Relaxed structures: I41/amd CaCrO4(110) on 4H SiC(10-10)

2 cells of CaCrO4(110) on 2 of SiC(10-10), with [001] along [1-210]; the film is strained by −1.4% and −1.7% in the plane and +1.4% along its normal. The learned potential PET-MAD placed the film on the substrate, for up to three pairs of terminations. DFT then relaxed up to 6 Å on each side of the interface, with the rest of the substrate held and the rest of the film rigid, and the same atoms of each slab alone.

The interface (56 C, 16 Ca, 16 Cr, 64 O and 56 Si atoms), relaxed in r2SCAN+rVV10:
208
Lattice="6.1479 0 0 0 10.0628 0 0 0 53.76" pbc="T T F"
C 1.536 0.694 7.456
C 4.61 0.694 7.456
Si 1.536 2.399 7.518
Si 4.61 2.399 7.518
C 3.072 3.258 8.075
C 6.146 3.258 8.075
Si 3.072 9.985 8.065
Si 6.146 9.985 8.065
C 3.071 8.194 8.302
C 6.146 8.194 8.302
Si 3.072 5.066 8.371
Si 6.146 5.066 8.371
Si 1.535 7.62 9.037
Si 4.609 7.62 9.037
C 1.536 5.689 9.109
C 4.61 5.689 9.109
C 3.073 0.627 9.983
C 6.147 0.627 9.983
Si 0 2.467 10.018
Si 3.074 2.467 10.018
C 1.536 3.169 10.841
C 4.61 3.169 10.841
Si 1.536 0.002 10.854
Si 4.61 0.002 10.854
Si 1.537 5.047 10.914
Si 4.611 5.047 10.914
C 1.536 8.179 10.89
C 4.61 8.179 10.89
C 3.073 5.664 11.758
C 6.147 5.664 11.758
Si 0 7.579 11.752
Si 3.074 7.579 11.752
C 1.537 0.625 12.648
C 4.611 0.625 12.648
Si 1.537 2.516 12.648
Si 4.611 2.516 12.648
Si 0 0.001 13.535
Si 3.074 0.001 13.535
C 0 3.147 13.535
C 3.074 3.147 13.535
Si 0 5.033 13.535
Si 3.074 5.033 13.535
C 0 8.178 13.535
C 3.074 8.178 13.535
C 1.537 5.656 14.422
C 4.611 5.656 14.422
Si 1.537 7.548 14.422
Si 4.611 7.548 14.422
C 0 0.625 15.31
C 3.074 0.625 15.31
Si 0 2.516 15.31
Si 3.074 2.516 15.31
Si 1.537 0.001 16.197
Si 4.611 0.001 16.197
C 1.537 3.147 16.197
C 4.611 3.147 16.197
Si 1.537 5.033 16.197
Si 4.611 5.033 16.197
C 1.537 8.178 16.197
C 4.611 8.178 16.197
C 0 5.656 17.084
C 3.074 5.656 17.084
Si 0 7.548 17.084
Si 3.074 7.548 17.084
C 1.537 0.625 17.972
C 4.611 0.625 17.972
Si 1.537 2.516 17.972
Si 4.611 2.516 17.972
Si 0 0.001 18.859
Si 3.074 0.001 18.859
C 0 3.147 18.859
C 3.074 3.147 18.859
Si 0 5.033 18.859
Si 3.074 5.033 18.859
C 0 8.178 18.859
C 3.074 8.178 18.859
C 1.537 5.656 19.747
C 4.611 5.656 19.747
Si 1.537 7.548 19.747
Si 4.611 7.548 19.747
C 0.002 0.627 20.638
C 3.067 0.626 20.638
Si 3.077 2.519 20.644
Si 6.145 2.52 20.642
Si 1.534 0.019 21.547
Si 4.608 0.006 21.511
C 1.541 3.144 21.519
C 4.61 3.147 21.506
Si 1.538 5.026 21.527
Si 4.615 5.029 21.537
C 1.539 8.197 21.517
C 4.613 8.181 21.513
C 0.019 5.657 22.409
C 3.061 5.675 22.404
Si 0.013 7.529 22.374
Si 3.068 7.555 22.388
C 4.605 0.626 23.272
Si 4.642 2.522 23.331
C 1.525 0.627 23.367
Si 1.499 2.518 23.377
C 3.079 3.235 23.966
C 6.136 3.183 24.114
C 0.025 8.182 24.149
Si 3.099 0.045 24.197
Si 3.081 5.045 24.218
Si 6.145 4.998 24.235
C 3.062 8.221 24.196
Si 6.101 10.047 24.166
Si 4.62 7.442 24.734
C 4.619 5.721 24.971
C 1.534 5.67 25.134
Si 1.531 7.577 25.143
O 3.214 0.655 25.74
O 5.912 0.347 25.764
O 2.923 3.766 26.567
O 1.5 8.237 26.571
Cr 1.836 4.905 26.927
Cr 4.572 0.492 27.028
Ca 1.501 0.21 27.311
Ca 4.705 5.139 27.408
O 0.56 4.236 27.725
O 2.597 6.042 27.825
O 3.896 9.368 27.914
O 5.362 1.572 27.957
O 5.253 6.964 28.716
O 2.167 1.898 28.81
O 4.125 3.79 29.135
O 1.014 8.891 29.119
Ca 3.108 7.745 29.632
Ca 0.055 2.747 29.789
Cr 0.038 7.779 29.806
Cr 3.121 2.724 29.862
O 1.052 6.757 30.588
O 4.11 1.732 30.698
O 2.076 3.535 30.821
O 5.123 8.523 30.798
O 0.583 1.089 31.413
O 3.67 6.113 31.397
O 5.655 4.294 31.47
O 2.56 9.322 31.453
Cr 1.575 0.193 32.365
Ca 4.649 0.191 32.35
Ca 1.575 5.223 32.35
Cr 4.649 5.224 32.365
O 2.576 1.115 33.3
O 3.649 4.298 33.298
O 5.65 6.147 33.3
O 0.575 9.329 33.298
O 5.186 1.782 34.003
O 1.038 3.633 34.005
O 2.112 6.814 34.003
O 4.112 8.664 34.005
Cr 0.038 2.706 34.938
Cr 3.112 7.738 34.938
Ca 3.112 2.708 34.952
Ca 0.038 7.74 34.952
O 1.043 1.889 35.932
O 5.18 3.522 35.934
O 4.117 6.92 35.932
O 2.106 8.554 35.934
O 3.64 1.01 36.549
O 2.578 4.41 36.542
O 0.566 6.042 36.549
O 5.652 9.441 36.542
Ca 1.575 0.191 37.527
Cr 4.649 0.193 37.541
Cr 1.575 5.224 37.541
Ca 4.649 5.223 37.527
O 5.65 1.115 38.477
O 0.575 4.298 38.475
O 2.576 6.147 38.477
O 3.649 9.329 38.475
O 2.112 1.782 39.179
O 4.112 3.633 39.182
O 5.186 6.814 39.179
O 1.038 8.664 39.182
Ca 0.038 2.708 40.129
Cr 3.112 2.706 40.114
Cr 0.038 7.738 40.114
Ca 3.112 7.74 40.129
O 4.097 1.786 41.039
O 2.126 3.621 41.045
O 1.023 6.818 41.039
O 5.2 8.652 41.045
O 0.575 1.095 41.776
O 5.649 4.311 41.787
O 3.648 6.126 41.776
O 2.575 9.342 41.787
Cr 1.575 0.193 42.697
Ca 4.649 0.194 42.734
Ca 1.575 5.225 42.734
Cr 4.649 5.225 42.697
O 2.554 1.141 43.604
O 3.67 4.291 43.616
O 5.628 6.173 43.604
O 0.596 9.322 43.616
O 5.229 1.728 44.447
O 2.155 6.76 44.447
O 0.998 3.713 44.471
O 4.072 8.744 44.471
Ca 3.112 2.709 45.196
Ca 0.038 7.741 45.196
Cr 0.038 2.71 45.385
Cr 3.111 7.742 45.385
O 1.117 1.881 46.271
O 5.103 3.519 46.285
O 4.191 6.912 46.271
O 2.029 8.551 46.285

The strained slab of I41/amd CaCrO4(110) alone (16 Ca, 16 Cr and 64 O atoms), relaxed in r2SCAN+rVV10:
96
Lattice="6.1479 0 0 0 10.0628 0 0 0 33.6" pbc="T T F"
O 3.58 0.987 6.76
O 2.669 4.383 6.79
O 0.506 6.013 6.758
O 5.743 9.419 6.787
Cr 4.663 0.188 7.67
Cr 1.589 5.218 7.67
Ca 1.589 0.189 7.846
Ca 4.664 5.22 7.845
O 5.629 1.196 8.575
O 0.626 4.246 8.615
O 2.555 6.228 8.573
O 3.7 9.277 8.613
O 2.141 1.774 9.427
O 4.109 3.653 9.446
O 5.215 6.806 9.426
O 1.036 8.684 9.445
Ca 0.052 2.703 10.31
Cr 3.126 2.704 10.35
Cr 0.052 7.735 10.349
Ca 3.126 7.734 10.309
O 4.126 1.785 11.257
O 2.127 3.602 11.277
O 1.052 6.816 11.256
O 5.201 8.633 11.276
O 0.601 1.102 12.003
O 5.65 4.299 12.005
O 3.675 6.133 12.003
O 2.575 9.33 12.005
Cr 1.588 0.186 12.931
Ca 4.662 0.184 12.916
Ca 1.588 5.216 12.916
Cr 4.662 5.217 12.931
O 2.59 1.109 13.866
O 3.662 4.291 13.864
O 5.664 6.14 13.866
O 0.588 9.322 13.864
O 5.199 1.775 14.569
O 1.052 3.626 14.571
O 2.126 6.807 14.569
O 4.126 8.658 14.571
Cr 0.051 2.7 15.504
Ca 3.126 2.701 15.518
Ca 0.052 7.733 15.518
Cr 3.125 7.731 15.504
O 1.057 1.882 16.498
O 5.194 3.516 16.5
O 4.131 6.913 16.498
O 2.12 8.547 16.5
O 3.653 1.004 17.115
O 2.592 4.403 17.108
O 0.579 6.035 17.115
O 5.666 9.434 17.108
Ca 1.588 0.184 18.093
Cr 4.662 0.186 18.107
Cr 1.588 5.217 18.107
Ca 4.662 5.216 18.093
O 5.664 1.109 19.043
O 0.588 4.291 19.041
O 2.59 6.14 19.043
O 3.662 9.322 19.041
O 2.126 1.775 19.745
O 4.126 3.626 19.748
O 5.199 6.807 19.745
O 1.052 8.658 19.748
Ca 0.052 2.701 20.695
Cr 3.125 2.7 20.68
Cr 0.051 7.731 20.68
Ca 3.126 7.733 20.695
O 4.111 1.78 21.605
O 2.14 3.614 21.611
O 1.037 6.811 21.605
O 5.214 8.645 21.611
O 0.588 1.088 22.342
O 3.662 6.119 22.342
O 5.662 4.304 22.353
O 2.589 9.335 22.353
Cr 1.589 0.186 23.263
Ca 4.662 0.187 23.3
Ca 1.588 5.218 23.3
Cr 4.663 5.218 23.263
O 2.567 1.134 24.17
O 3.683 4.284 24.182
O 5.641 6.166 24.17
O 0.61 9.316 24.182
O 5.242 1.722 25.013
O 1.011 3.706 25.037
O 2.168 6.753 25.013
O 4.085 8.737 25.037
Ca 3.126 2.703 25.762
Ca 0.051 7.734 25.762
Cr 0.051 2.703 25.951
Cr 3.125 7.735 25.951
O 1.13 1.874 26.837
O 4.204 6.906 26.837
O 5.116 3.513 26.851
O 2.042 8.544 26.851
